Relaxed structures from a DFT study of the gas-phase ligand exchange Ni(CH2CHCH2)Cp + BH3 → NiHCp + BH2CH2CHCH2

They can include metastable forms and fragments. Learned potentials proposed many of the starting structures.

An intermediate (1 B, 8 C, 13 H and 1 Ni atoms, singlet), relaxed in ωB97X-D3(BJ):
23
pbc="F F F"
Ni 0.286 0.048 0.14
C -2.167 -1.285 0.236
H -2.477 -1.73 1.194
H -2.994 -1.379 -0.481
C -1.778 0.145 0.441
H -2.107 0.894 -0.29
C -1.086 0.579 1.558
H -0.937 -0.098 2.405
H -0.959 1.647 1.756
C 1.856 -0.018 -1.216
H 2.09 -0.92 -1.781
C 1.002 1.027 -1.64
H 0.435 1.062 -2.569
C 0.89 1.922 -0.543
H 0.26 2.811 -0.507
C 1.826 1.523 0.489
H 1.984 2.037 1.436
C 2.414 0.325 0.081
H 3.127 -0.279 0.642
B -0.788 -1.955 -0.325
H -0.551 -3.08 0.066
H 0.257 -1.478 0.416
H -0.583 -1.801 -1.508
